Relaxed point defects in CaB3N (P21/c)

Each is one defect in a periodic cell, named by the atoms that it adds and removes. Nearby atoms may have rearranged, and its site needn't be the most stable one. Unless it was free, the lattice is the bulk crystal's, which may come from another functional.

One N vacancy (B48Ca16N15, net moment 1 μB), relaxed in r2SCAN:
79
Lattice="0.6465 -6.5943 -7.4871 -0.6465 -6.5943 7.4871 -7.6242 0 -7.0271" pbc="T T T"
B -6.876 -7.07 -13.379
N -6.696 -7.5 -11.964
B -7.214 -8.741 -11.301
N -3.759 -5.694 -9.811
B -7.249 -9.39 -9.644
Ca -5.848 -7.244 -9.626
B -7.256 -2.777 -9.611
B -3.543 -6.09 -8.39
Ca -4.97 -3.965 -8.393
N -7.015 -8.993 -8.225
N -6.999 -2.354 -8.206
B -3.392 -7.738 -7.78
B -7.501 -7.746 -7.553
B -7.484 -1.109 -7.536
B -0.568 -6.696 -7.438
B -2.229 -6.481 -7.303
B -4.713 -6.706 -7.213
B -6.364 -6.48 -7.068
B -3.57 -5.445 -6.732
Ca -2.074 -9.31 -6.123
B -3.402 -7.096 -6.129
N -4.086 -4.209 -6.06
B -7.544 -7.087 -5.888
Ca -6.202 -2.678 -5.889
Ca -6.25 -9.25 -5.837
Ca -1.11 -5.971 -4.879
N -3.224 -7.509 -4.713
Ca -5.236 -5.973 -4.655
Ca -5.202 -12.634 -4.636
B -3.959 -10.388 -4.633
B -3.896 -3.79 -4.646
N -7.357 -7.502 -4.472
B -3.746 -8.758 -4.068
B -3.726 -2.139 -4.054
B -7.875 -8.729 -3.786
B -0.944 -9.775 -3.707
B -0.943 -3.159 -3.667
B -2.611 -10.011 -3.557
B -2.591 -3.397 -3.552
B -5.072 -3.176 -3.475
B -5.09 -9.762 -3.437
B -6.739 -9.996 -3.299
B -6.726 -3.422 -3.33
B 0.208 -4.43 -3.196
B -3.924 -11.038 -2.994
B -3.903 -4.433 -3
N -0.279 -5.686 -2.54
B -3.78 -9.4 -2.373
Ca -2.332 -7.291 -2.397
B -3.77 -2.781 -2.39
Ca -2.332 -0.657 -2.373
N -4.372 -5.686 -2.339
Ca -6.485 -7.23 -2.135
Ca -1.468 -10.544 -1.14
B -0.052 -6.097 -1.127
Ca -1.521 -3.996 -1.124
N -3.585 -9.026 -0.954
N -3.568 -2.391 -0.968
B -4.156 -6.133 -0.944
Ca -5.582 -3.962 -0.938
B -4.035 -7.756 -0.316
B -1.208 -6.755 0.027
B -2.845 -6.559 0.134
B -5.324 -6.552 0.296
B -6.997 -6.381 0.428
B -0.096 -12.011 0.547
B -0.09 -5.453 0.524
B -4.005 -5.426 0.675
N -0.627 -10.783 1.221
N -0.584 -4.207 1.188
B -4.036 -7.082 1.326
Ca -2.703 -9.27 1.374
B -0.428 -10.377 2.645
Ca -1.831 -5.918 2.568
B -0.41 -3.796 2.608
N -3.849 -7.501 2.752
B -0.432 -4.443 4.264
N -0.93 -5.676 4.945
B -0.703 -6.07 6.363
